Relaxed point defects in WNb2Mo (Immm)

Each is one defect in a periodic cell, named by the atoms that it adds and removes. Nearby atoms may have rearranged, and its site needn't be the most stable one. Unless it was free, the lattice is the bulk crystal's, which may come from another functional.

One interstitial H atom (HMo8Nb16W8), relaxed in r2SCAN with the lattice free:
33
Lattice="0 9.128 0.0005 6.449 13.692 0.0007 0 4.5635 -9.1343" pbc="T T T"
H 4.839 17.683 -8.62
Nb 0.002 6.842 -6.864
Nb 0.007 11.403 -6.858
Nb 3.227 11.406 -6.863
Nb 3.222 15.967 -6.858
Nb 1.609 9.125 -6.835
Nb 1.62 13.689 -6.835
Nb 4.839 18.264 -6.786
Nb 4.839 22.813 -6.832
Mo 0.005 4.561 -4.562
W 1.613 6.842 -4.569
Mo 0.002 9.124 -4.57
Mo 3.224 9.125 -4.562
W 1.616 11.406 -4.569
Mo 3.227 13.688 -4.57
W 4.839 15.967 -4.567
W 4.839 20.534 -4.562
Nb 0.001 2.275 -2.275
Nb 1.602 4.563 -2.311
Nb 0 6.844 -2.275
Nb 1.627 9.126 -2.311
Nb 3.229 11.408 -2.275
Nb 4.839 13.69 -2.309
Nb 3.228 15.967 -2.274
Nb 4.839 18.247 -2.301
Mo 1.609 6.848 -0.006
W 0.07 9.149 -0.018
W 3.231 9.116 -0.003
Mo 4.839 11.343 -0.013
Mo 1.62 11.412 -0.005
W 3.158 13.713 -0.017
Mo 4.839 15.983 0
W 6.446 18.244 -0.003
